Relaxed structures: C2/c Y2MoO6(100) on Pnma Cs2S(100)

2 cells of Y2MoO6(100) on 2 of Cs2S(100), with [001] along [001]; the film is strained by −2.4% and −2.5% in the plane and +1.8% along its normal. The learned potential PET-MAD placed the film on the substrate, for up to three pairs of terminations. DFT then relaxed up to 6 Å on each side of the interface, with the rest of the substrate held and the rest of the film rigid, and the same atoms of each slab alone.

The interface (40 Cs, 24 Mo, 144 O, 20 S and 48 Y atoms), relaxed in r2SCAN+rVV10:
276
Lattice="0 10.4148 0 -10.7079 0 0 0 0 60.48" pbc="T T F"
Cs -9.362 7.256 7.204
Cs -4.008 7.256 7.204
Cs -9.373 1.041 7.54
Cs -4.019 1.041 7.54
S -6.7 9.224 8.61
S -1.347 9.224 8.61
S -9.369 4.094 8.859
S -4.015 4.094 8.859
Cs -6.689 5.867 9.743
Cs -1.335 5.867 9.743
Cs -6.691 1.847 10.555
Cs -1.337 1.847 10.555
Cs -9.366 8.659 11.099
Cs -4.012 8.659 11.099
Cs -9.366 4.43 12.281
Cs -4.012 4.43 12.281
S -9.369 1.16 13.007
S -4.016 1.16 13.007
S -6.692 6.367 13.139
S -1.339 6.367 13.139
Cs -6.692 9.656 13.934
Cs -1.339 9.656 13.934
Cs -6.692 3.384 14.971
Cs -1.339 3.384 14.971
Cs -9.369 7.031 15.409
Cs -4.016 7.031 15.409
Cs -9.369 0.759 16.446
Cs -4.016 0.759 16.446
S -9.369 4.048 17.241
S -4.016 4.048 17.241
S -6.692 9.255 17.373
S -1.339 9.255 17.373
Cs -6.692 5.966 18.169
Cs -1.339 5.966 18.169
Cs -6.692 1.823 19.205
Cs -1.339 1.823 19.205
Cs -9.369 8.592 19.644
Cs -4.016 8.592 19.644
Cs -9.369 4.449 20.68
Cs -4.016 4.449 20.68
S -9.369 1.16 21.476
S -4.016 1.16 21.476
S -6.692 6.367 21.608
S -1.339 6.367 21.608
Cs -1.372 9.65 22.293
Cs -6.649 9.631 22.393
Cs -6.877 3.284 23.29
Cs -1.099 3.275 23.368
Cs -9.345 7.006 23.955
Cs -3.961 7.319 24.209
Cs -9.386 0.515 24.851
S -1.486 9.409 25.62
Cs -4.101 0.86 25.671
S -9.27 4.008 25.653
S -6.648 9.162 25.784
Cs -7.222 6.325 27.586
Cs -7.389 1.823 27.667
Cs -0.391 6.98 27.658
Cs -0.815 2.113 27.822
S -4.449 3.215 29.106
O -9.508 1.367 29.97
O -10.488 3.959 29.982
O -9.349 6.52 29.986
O -10.495 9.147 30.002
O -1.795 0.515 30.099
O -7.658 3.256 30.142
O -1.644 5.864 30.108
O -7.312 8.217 30.091
Y -3.269 1.921 31.224
Mo -8.594 2.176 31.195
Y -5.893 4.28 31.229
Mo -0.682 4.784 31.181
Mo -8.432 7.325 31.197
Mo -0.724 9.977 31.173
Y -3.18 6.999 31.295
Y -6.025 9.665 31.276
O -7.599 0.789 31.884
O -1.681 3.46 31.948
O -7.499 5.977 31.975
O -1.653 8.611 31.972
O -4.781 0.685 32.232
O -4.747 5.854 32.192
O -4.448 8.491 32.169
O -10.272 0.318 32.38
O -9.713 2.938 32.41
O -4.438 3.249 32.445
O -10.249 5.532 32.388
O -9.593 8.104 32.379
O -2.07 0.797 32.682
O -7.166 3.314 32.683
O -2.061 6.017 32.732
O -7.12 8.613 32.702
Y -0.654 2.015 33.709
Y -8.555 4.609 33.699
Y -5.774 7.171 33.734
Y -0.599 7.256 33.714
Y -3.42 9.81 33.719
Y -8.591 9.852 33.693
Y -5.771 1.993 33.8
Y -3.399 4.598 33.801
O -7.163 0.62 34.891
O -2.04 3.248 34.905
O -7.145 5.835 34.879
O -2.044 8.466 34.889
O -9.656 1.163 35.009
O -10.246 3.768 35.013
O -9.649 6.358 35.011
O -10.244 8.975 35.004
O -4.793 8.536 35.131
O -4.399 0.72 35.161
O -4.781 3.329 35.213
O -4.418 5.946 35.158
O -1.619 0.587 35.448
O -7.566 3.168 35.44
O -1.626 5.796 35.443
O -7.577 8.375 35.438
Mo -8.451 1.794 36.178
Mo -0.74 4.411 36.17
Mo -8.451 7.001 36.178
Mo -0.74 9.618 36.17
Y -3.344 2.146 36.395
Y -5.849 4.748 36.391
Y -3.344 7.353 36.395
Y -5.849 9.956 36.391
O -1.43 3.214 37.348
O -1.43 8.421 37.348
O -10.467 0.007 37.444
O -7.728 0.603 37.353
O -9.434 2.603 37.448
O -10.467 5.214 37.444
O -7.728 5.811 37.353
O -9.434 7.811 37.448
O -5.114 1.278 37.907
O -4.075 3.881 37.908
O -5.114 6.486 37.907
O -4.075 9.089 37.908
O -2.406 0.667 38.005
O -6.814 3.284 38.003
O -2.406 5.875 38.005
O -6.814 8.491 38.003
Y -0.497 1.738 38.963
Y -8.699 4.342 38.961
Y -0.497 6.945 38.963
Y -8.699 9.55 38.961
Mo -6.098 2.088 39.175
Mo -3.099 4.681 39.189
Mo -6.098 7.296 39.175
Mo -3.099 9.889 39.189
O -2.224 3.294 39.943
O -2.224 8.502 39.943
O -6.961 0.712 39.95
O -6.961 5.92 39.95
O -9.752 0.549 40.183
O -10.146 3.149 40.183
O -9.752 5.756 40.183
O -10.146 8.356 40.183
O -4.29 0.127 40.353
O -1.782 0.632 40.447
O -4.913 2.718 40.354
O -4.29 5.335 40.353
O -1.782 5.84 40.447
O -4.913 7.925 40.354
O -7.411 3.247 40.451
O -7.411 8.454 40.451
Y -8.79 1.887 41.62
Y -3.156 1.879 41.617
Y -6.041 4.495 41.617
Y -0.402 4.486 41.62
Y -8.79 7.094 41.62
Y -3.156 7.086 41.617
Y -6.041 9.702 41.617
Y -0.402 9.694 41.62
O -7.415 0.528 42.788
O -1.787 3.126 42.785
O -7.415 5.736 42.788
O -1.787 8.333 42.785
O -4.906 1.044 42.888
O -4.284 3.66 42.883
O -4.906 6.251 42.888
O -4.284 8.867 42.883
O -10.15 0.617 43.055
O -9.755 3.224 43.056
O -10.15 5.824 43.055
O -9.755 8.432 43.056
O -2.234 0.453 43.288
O -6.974 3.076 43.294
O -2.234 5.661 43.288
O -6.974 8.283 43.294
Mo -6.094 1.695 44.054
Mo -3.097 4.285 44.061
Mo -6.094 6.902 44.054
Mo -3.097 9.493 44.061
Y -0.495 2.032 44.275
Y -8.698 4.638 44.278
Y -0.495 7.24 44.275
Y -8.698 9.845 44.278
O -6.784 0.498 45.231
O -2.374 3.095 45.236
O -6.784 5.705 45.231
O -2.374 8.302 45.236
O -5.114 2.498 45.328
O -4.081 5.095 45.332
O -5.114 7.706 45.328
O -4.081 10.303 45.332
O -9.429 1.166 45.791
O -10.468 3.77 45.791
O -9.429 6.373 45.791
O -10.468 8.977 45.791
O -1.46 0.568 45.887
O -7.76 3.159 45.889
O -1.46 5.776 45.887
O -7.76 8.367 45.889
Y -3.345 1.627 46.845
Y -5.851 4.229 46.846
Y -3.345 6.834 46.845
Y -5.851 9.437 46.846
Mo -8.453 1.966 47.072
Mo -0.744 4.58 47.059
Mo -8.453 7.173 47.072
Mo -0.744 9.787 47.059
O -7.577 0.578 47.827
O -1.607 3.204 47.834
O -7.577 5.786 47.827
O -1.607 8.411 47.834
O -4.79 0.443 48.103
O -4.402 3.049 48.103
O -4.79 5.651 48.103
O -4.402 8.256 48.103
O -10.249 0.03 48.204
O -9.653 2.63 48.217
O -10.249 5.238 48.204
O -9.653 7.837 48.217
O -7.136 3.112 48.348
O -7.136 8.319 48.348
O -2.06 0.524 48.352
O -2.06 5.731 48.352
Y -0.613 1.747 49.511
Y -5.768 1.791 49.51
Y -8.58 4.348 49.508
Y -3.419 4.397 49.508
Y -5.768 6.999 49.51
Y -0.613 6.954 49.511
Y -8.58 9.556 49.508
Y -3.419 9.604 49.508
O -7.072 0.317 50.483
O -2.114 2.928 50.49
O -7.072 5.524 50.483
O -2.114 8.136 50.49
O -9.578 0.9 50.771
O -10.316 3.504 50.774
O -9.578 6.107 50.771
O -10.316 8.712 50.774
O -4.413 0.457 51.11
O -4.772 3.06 51.11
O -4.413 5.665 51.11
O -4.772 8.268 51.11
O -1.582 0.367 51.313
O -7.6 2.963 51.312
O -1.582 5.575 51.313
O -7.6 8.171 51.312
Y -3.113 1.949 51.972
Y -6.074 4.55 51.968
Y -3.113 7.157 51.972
Y -6.074 9.758 51.968
Mo -8.597 1.652 52.12
Mo -0.592 4.257 52.12
Mo -8.597 6.859 52.12
Mo -0.592 9.465 52.12
O -7.45 0.75 53.157
O -9.626 2.532 53.158
O -1.739 3.361 53.162
O -10.267 5.135 53.157
O -7.45 5.958 53.157
O -9.626 7.739 53.158
O -1.739 8.568 53.162
O -10.267 10.343 53.157

The strained slab of C2/c Y2MoO6(100) alone (24 Mo, 144 O and 48 Y atoms), relaxed in r2SCAN+rVV10:
216
Lattice="0 10.4148 0 -10.7079 0 0 0 0 38.4" pbc="T T F"
O -10.415 1.151 7.685
O -7.581 2 7.66
O -5.42 3.756 7.684
O -8.253 4.604 7.661
O -10.415 6.359 7.685
O -7.581 7.207 7.66
O -5.42 8.963 7.684
O -8.254 9.811 7.661
Mo -9.275 0.247 8.725
Mo -6.559 2.85 8.723
Mo -9.275 5.455 8.725
Mo -6.559 8.058 8.723
Y -1.086 2.543 8.86
Y -4.039 5.146 8.859
Y -1.086 7.75 8.86
Y -4.039 10.353 8.859
O -5.564 1.528 9.524
O -10.269 4.133 9.528
O -5.564 6.735 9.524
O -10.269 9.34 9.528
O -2.735 1.425 9.719
O -2.391 4.029 9.718
O -2.735 6.633 9.719
O -2.391 9.236 9.718
O -8.276 1.02 10.049
O -7.558 3.621 10.049
O -8.276 6.227 10.049
O -7.558 8.829 10.049
O -5.046 4.176 10.35
O -5.046 9.383 10.35
O -0.079 1.575 10.352
O -0.079 6.782 10.352
Y -1.398 0.103 11.311
Y -6.547 0.169 11.312
Y -3.729 2.704 11.312
Y -9.287 2.775 11.317
Y -1.398 5.31 11.311
Y -6.547 5.376 11.312
Y -3.729 7.912 11.312
Y -9.287 7.982 11.317
O -5.105 1.397 12.472
O -0.02 4.013 12.476
O -5.105 6.604 12.472
O -0.02 9.22 12.476
O -7.619 1.88 12.609
O -8.214 4.489 12.604
O -7.619 7.087 12.609
O -8.214 9.696 12.604
O -2.362 1.461 12.72
O -2.762 4.062 12.718
O -2.362 6.668 12.72
O -2.762 9.27 12.718
O -10.284 1.344 13.045
O -5.553 3.931 13.043
O -10.284 6.551 13.045
O -5.553 9.139 13.043
Mo -6.416 2.537 13.76
Mo -9.413 5.154 13.753
Mo -6.416 7.744 13.76
Mo -9.413 10.361 13.753
Y -3.814 0.284 13.974
Y -1.309 2.889 13.977
Y -3.814 5.491 13.974
Y -1.309 8.096 13.977
O -5.693 1.346 14.935
O -10.103 3.957 14.931
O -5.693 6.554 14.935
O -10.103 9.164 14.931
O -8.433 0.75 15.027
O -7.4 3.347 15.031
O -8.433 5.957 15.027
O -7.4 8.554 15.031
O -3.079 2.021 15.49
O -2.04 4.625 15.49
O -3.079 7.229 15.49
O -2.04 9.832 15.49
O -0.371 1.411 15.588
O -4.779 4.027 15.586
O -0.371 6.618 15.588
O -4.779 9.234 15.586
Y -9.17 2.481 16.545
Y -6.664 5.085 16.544
Y -9.17 7.688 16.545
Y -6.664 10.293 16.544
Mo -1.065 0.217 16.771
Mo -4.063 2.832 16.758
Mo -1.065 5.425 16.771
Mo -4.063 8.039 16.758
O -4.926 1.455 17.533
O -0.189 4.037 17.526
O -4.926 6.663 17.533
O -0.189 9.245 17.526
O -7.717 1.292 17.766
O -8.112 3.892 17.766
O -7.717 6.5 17.766
O -8.112 9.1 17.766
O -2.256 0.871 17.936
O -2.878 3.461 17.937
O -2.256 6.078 17.936
O -2.878 8.668 17.937
O -10.455 1.376 18.03
O -5.376 3.99 18.034
O -10.455 6.583 18.03
O -5.376 9.197 18.034
Y -9.075 0.022 19.202
Y -4.006 0.031 19.2
Y -6.755 2.63 19.203
Y -1.122 2.622 19.2
Y -9.075 5.229 19.202
Y -4.006 5.238 19.2
Y -6.755 7.838 19.203
Y -1.122 7.829 19.2
O -5.38 1.271 20.371
O -10.46 3.869 20.368
O -5.38 6.479 20.371
O -10.46 9.076 20.368
O -2.871 1.787 20.47
O -2.249 4.403 20.465
O -2.871 6.994 20.47
O -2.249 9.61 20.465
O -8.115 1.36 20.637
O -7.721 3.967 20.639
O -8.115 6.567 20.637
O -7.721 9.175 20.639
O -0.199 1.197 20.87
O -4.939 3.819 20.876
O -0.199 6.404 20.87
O -4.939 9.026 20.876
Mo -4.059 2.438 21.637
Mo -1.062 5.029 21.644
Mo -4.059 7.646 21.637
Mo -1.062 10.236 21.644
Y -6.663 0.173 21.861
Y -9.168 2.776 21.858
Y -6.663 5.381 21.861
Y -9.168 7.983 21.858
O -4.749 1.241 22.814
O -0.339 3.838 22.819
O -4.749 6.449 22.814
O -0.339 9.046 22.819
O -2.046 0.631 22.914
O -3.079 3.241 22.911
O -2.046 5.838 22.914
O -3.079 8.449 22.911
O -7.394 1.909 23.374
O -8.433 4.513 23.374
O -7.394 7.116 23.374
O -8.433 9.72 23.374
O -10.133 1.311 23.47
O -5.725 3.902 23.472
O -10.133 6.519 23.47
O -5.725 9.11 23.472
Y -1.31 2.37 24.427
Y -3.816 4.972 24.429
Y -1.31 7.577 24.427
Y -3.816 10.18 24.429
Mo -9.417 0.116 24.642
Mo -9.417 5.323 24.642
Mo -6.419 2.709 24.655
Mo -6.419 7.916 24.655
O -5.543 1.322 25.409
O -10.28 3.947 25.417
O -5.543 6.529 25.409
O -10.28 9.154 25.417
O -2.755 1.187 25.685
O -2.367 3.792 25.686
O -2.755 6.394 25.685
O -2.367 8.999 25.686
O -8.214 0.773 25.787
O -7.618 3.373 25.8
O -8.214 5.981 25.787
O -7.618 8.58 25.8
O -0.025 1.267 25.934
O -5.101 3.855 25.93
O -0.025 6.475 25.934
O -5.101 9.062 25.93
Y -9.286 2.49 27.093
Y -3.733 2.534 27.093
Y -6.545 5.091 27.09
Y -1.385 5.14 27.09
Y -9.286 7.697 27.093
Y -3.733 7.742 27.093
Y -6.545 10.299 27.09
Y -1.385 10.347 27.09
O -5.037 1.06 28.065
O -0.079 3.671 28.073
O -5.037 6.267 28.065
O -0.079 8.879 28.073
O -7.543 1.643 28.354
O -8.281 4.247 28.357
O -7.543 6.851 28.354
O -8.281 9.455 28.357
O -2.378 1.2 28.692
O -2.737 3.803 28.693
O -2.378 6.408 28.692
O -2.737 9.011 28.693
O -10.255 1.11 28.895
O -5.565 3.707 28.895
O -10.255 6.318 28.895
O -5.565 8.914 28.895
Y -4.039 0.086 29.551
Y -1.078 2.692 29.555
Y -4.039 5.293 29.551
Y -1.078 7.9 29.555
Mo -6.562 2.395 29.703
Mo -9.265 5 29.703
Mo -6.562 7.602 29.703
Mo -9.265 10.208 29.703
O -8.232 0.671 30.74
O -5.415 1.494 30.74
O -7.591 3.275 30.741
O -10.412 4.104 30.745
O -8.232 5.878 30.74
O -5.415 6.701 30.74
O -7.591 8.482 30.741
O -10.412 9.311 30.745

The interface (40 Cs, 24 Mo, 144 O, 20 S and 48 Y atoms), relaxed in r2SCAN+rVV10:
276
Lattice="0 10.4148 0 -10.7079 0 0 0 0 60.48" pbc="T T F"
Cs -6.689 3.322 6.878
Cs -1.335 3.322 6.878
Cs -9.367 0.136 7.746
Cs -4.013 0.136 7.746
S -9.371 3.793 8.753
S -4.017 3.793 8.753
S -6.695 9.387 9.229
S -1.341 9.387 9.229
Cs -6.687 6.098 9.675
Cs -1.333 6.098 9.675
Cs -6.69 1.869 10.87
Cs -1.336 1.869 10.87
Cs -9.368 8.602 11.395
Cs -4.014 8.602 11.395
Cs -9.364 4.422 12.249
Cs -4.01 4.422 12.249
S -9.369 1.16 13.131
S -4.016 1.16 13.131
S -6.692 6.367 13.263
S -1.339 6.367 13.263
Cs -6.692 9.656 14.059
Cs -1.339 9.656 14.059
Cs -6.692 3.384 15.095
Cs -1.339 3.384 15.095
Cs -9.369 7.031 15.534
Cs -4.016 7.031 15.534
Cs -9.369 0.759 16.57
Cs -4.016 0.759 16.57
S -9.369 4.048 17.366
S -4.016 4.048 17.366
S -6.692 9.255 17.498
S -1.339 9.255 17.498
Cs -6.692 5.966 18.293
Cs -1.339 5.966 18.293
Cs -6.692 1.823 19.329
Cs -1.339 1.823 19.329
Cs -9.369 8.592 19.768
Cs -4.016 8.592 19.768
Cs -9.369 4.449 20.805
Cs -4.016 4.449 20.805
S -9.369 1.16 21.6
S -4.016 1.16 21.6
S -6.692 6.367 21.732
S -1.339 6.367 21.732
Cs -6.655 9.748 22.48
Cs -1.38 9.702 22.466
Cs -6.545 3.394 23.733
Cs -1.552 3.579 23.696
Cs -9.106 7.071 23.971
Cs -4.303 7.014 24.064
Cs -9.476 0.999 25.138
S -9.472 4.254 25.602
S -6.819 9.445 25.808
S -4.033 4.338 26.159
Cs -4.072 0.884 26.53
Cs -1.106 5.208 27.708
Cs -7.07 3.493 27.84
Cs -5.254 7.341 27.937
Cs -9.215 8.324 28.14
S -2.352 9.042 29.323
O -7.391 2.048 30.347
O -8.4 4.675 30.303
O -10.45 6.403 30.325
O -7.468 7.25 30.271
O -8.29 9.866 30.337
O -10.264 1.301 30.369
O -5.377 3.817 30.371
O -5.532 9.067 30.374
Mo -9.277 0.289 31.464
Y -1.08 2.478 31.549
Mo -6.396 2.837 31.499
Mo -9.369 5.492 31.459
Y -1.187 7.84 31.484
Mo -6.516 8.076 31.463
Y -3.819 10.191 31.457
Y -3.959 5.157 31.557
O -5.419 1.483 32.218
O -10.279 4.108 32.235
O -5.533 6.697 32.174
O -10.282 9.366 32.205
O -2.665 1.348 32.43
O -2.357 3.987 32.403
O -2.707 6.601 32.496
O -8.18 1.027 32.721
O -7.518 3.605 32.717
O -8.21 6.219 32.678
O -7.599 8.829 32.722
O -2.357 9.17 32.688
O -10.693 6.705 32.922
O -5.072 9.25 32.928
O -10.691 1.517 33.002
O -5.031 4.113 32.993
Y -6.466 0.11 33.973
Y -3.683 2.661 33.99
Y -9.236 2.753 34.008
Y -1.35 5.313 33.983
Y -6.51 5.353 33.984
Y -9.282 7.935 33.983
Y -1.326 0.097 34.063
Y -3.695 7.918 34.059
O -5.062 1.351 35.148
O -10.681 3.979 35.161
O -5.081 6.552 35.165
O -10.674 9.17 35.17
O -7.572 1.854 35.294
O -8.168 4.472 35.288
O -7.581 7.076 35.289
O -8.171 9.683 35.289
O -2.335 1.45 35.422
O -2.72 4.042 35.389
O -2.318 6.643 35.424
O -2.707 9.251 35.475
O -10.258 1.305 35.715
O -5.507 3.891 35.715
O -10.248 6.511 35.709
O -5.493 9.094 35.704
Mo -6.374 2.51 36.449
Mo -9.371 5.127 36.441
Mo -6.374 7.717 36.449
Mo -9.371 10.334 36.441
Y -3.772 0.257 36.662
Y -1.267 2.862 36.666
Y -3.772 5.464 36.662
Y -1.267 8.069 36.666
O -5.651 1.319 37.624
O -10.061 3.93 37.619
O -5.651 6.527 37.624
O -10.061 9.137 37.619
O -8.391 0.723 37.715
O -7.358 3.319 37.719
O -8.391 5.93 37.715
O -7.358 8.527 37.719
O -3.037 1.994 38.178
O -1.998 4.598 38.178
O -3.037 7.202 38.178
O -1.998 9.805 38.178
O -0.329 1.383 38.276
O -4.737 4 38.275
O -0.329 6.591 38.276
O -4.737 9.207 38.275
Y -9.128 2.454 39.233
Y -6.622 5.058 39.232
Y -9.128 7.661 39.233
Y -6.622 10.266 39.232
Mo -4.021 2.804 39.446
Mo -4.021 8.012 39.446
Mo -1.023 0.19 39.46
Mo -1.023 5.397 39.46
O -4.884 1.428 40.222
O -0.147 4.01 40.214
O -4.884 6.636 40.222
O -0.147 9.217 40.214
O -7.675 1.265 40.454
O -8.07 3.865 40.454
O -7.675 6.472 40.454
O -8.07 9.072 40.454
O -2.214 0.843 40.624
O -2.836 3.434 40.625
O -2.214 6.051 40.624
O -2.836 8.641 40.625
O -10.413 1.348 40.718
O -5.334 3.963 40.722
O -10.413 6.556 40.718
O -5.334 9.17 40.722
Y -3.964 0.003 41.888
Y -6.713 2.603 41.891
Y -1.08 2.595 41.888
Y -9.033 5.202 41.891
Y -3.964 5.211 41.888
Y -6.713 7.81 41.891
Y -1.08 7.802 41.888
Y -9.033 10.41 41.891
O -5.338 1.244 43.059
O -10.418 3.842 43.056
O -5.338 6.451 43.059
O -10.418 9.049 43.056
O -2.829 1.76 43.159
O -2.207 4.376 43.154
O -2.829 6.967 43.159
O -2.207 9.583 43.154
O -8.073 1.333 43.326
O -7.679 3.94 43.327
O -8.073 6.54 43.326
O -7.679 9.148 43.327
O -0.158 1.169 43.559
O -4.897 3.792 43.565
O -0.158 6.377 43.559
O -4.897 8.999 43.565
Mo -4.017 2.411 44.325
Mo -1.02 5.001 44.332
Mo -4.017 7.618 44.325
Mo -1.02 10.209 44.332
Y -6.621 0.146 44.549
Y -9.126 2.748 44.546
Y -6.621 5.353 44.549
Y -9.126 7.956 44.546
O -4.707 1.214 45.503
O -0.297 3.811 45.507
O -4.707 6.421 45.503
O -0.297 9.018 45.507
O -2.004 0.604 45.602
O -3.037 3.214 45.599
O -2.004 5.811 45.602
O -3.037 8.422 45.599
O -7.352 1.882 46.062
O -8.391 4.486 46.062
O -7.352 7.089 46.062
O -8.391 9.693 46.062
O -10.091 1.284 46.158
O -5.683 3.875 46.16
O -10.091 6.491 46.158
O -5.683 9.082 46.16
Y -1.268 2.342 47.116
Y -3.774 4.945 47.117
Y -1.268 7.55 47.116
Y -3.774 10.153 47.117
Mo -9.375 0.089 47.33
Mo -6.377 2.682 47.343
Mo -9.375 5.296 47.33
Mo -6.377 7.889 47.343
O -5.501 1.294 48.098
O -10.238 3.92 48.105
O -5.501 6.502 48.098
O -10.238 9.127 48.105
O -2.713 1.159 48.374
O -2.325 3.765 48.374
O -2.713 6.367 48.374
O -2.325 8.972 48.374
O -8.172 0.746 48.475
O -7.576 3.346 48.488
O -8.172 5.954 48.475
O -7.576 8.553 48.488
O -10.691 1.24 48.623
O -5.059 3.828 48.619
O -10.691 6.447 48.623
O -5.059 9.035 48.619
Y -9.244 2.463 49.782
Y -3.691 2.507 49.781
Y -6.503 5.064 49.779
Y -1.343 5.113 49.779
Y -9.244 7.67 49.782
Y -3.691 7.715 49.781
Y -6.503 10.271 49.779
Y -1.343 10.32 49.779
O -4.995 1.033 50.754
O -0.037 3.644 50.761
O -4.995 6.24 50.754
O -0.037 8.851 50.761
O -7.502 1.616 51.042
O -8.239 4.22 51.045
O -7.502 6.824 51.042
O -8.239 9.428 51.045
O -2.336 1.173 51.381
O -2.695 3.776 51.381
O -2.336 6.38 51.381
O -2.695 8.984 51.381
O -10.213 1.083 51.584
O -5.523 3.679 51.583
O -10.213 6.291 51.584
O -5.523 8.887 51.583
Y -3.997 0.059 52.239
Y -1.036 2.665 52.243
Y -3.997 5.266 52.239
Y -1.036 7.873 52.243
Mo -6.52 2.368 52.391
Mo -9.223 4.973 52.391
Mo -6.52 7.575 52.391
Mo -9.223 10.181 52.391
O -8.19 0.644 53.428
O -5.373 1.466 53.428
O -7.549 3.248 53.429
O -10.37 4.076 53.433
O -8.19 5.851 53.428
O -5.373 6.674 53.428
O -7.549 8.455 53.429
O -10.37 9.284 53.433
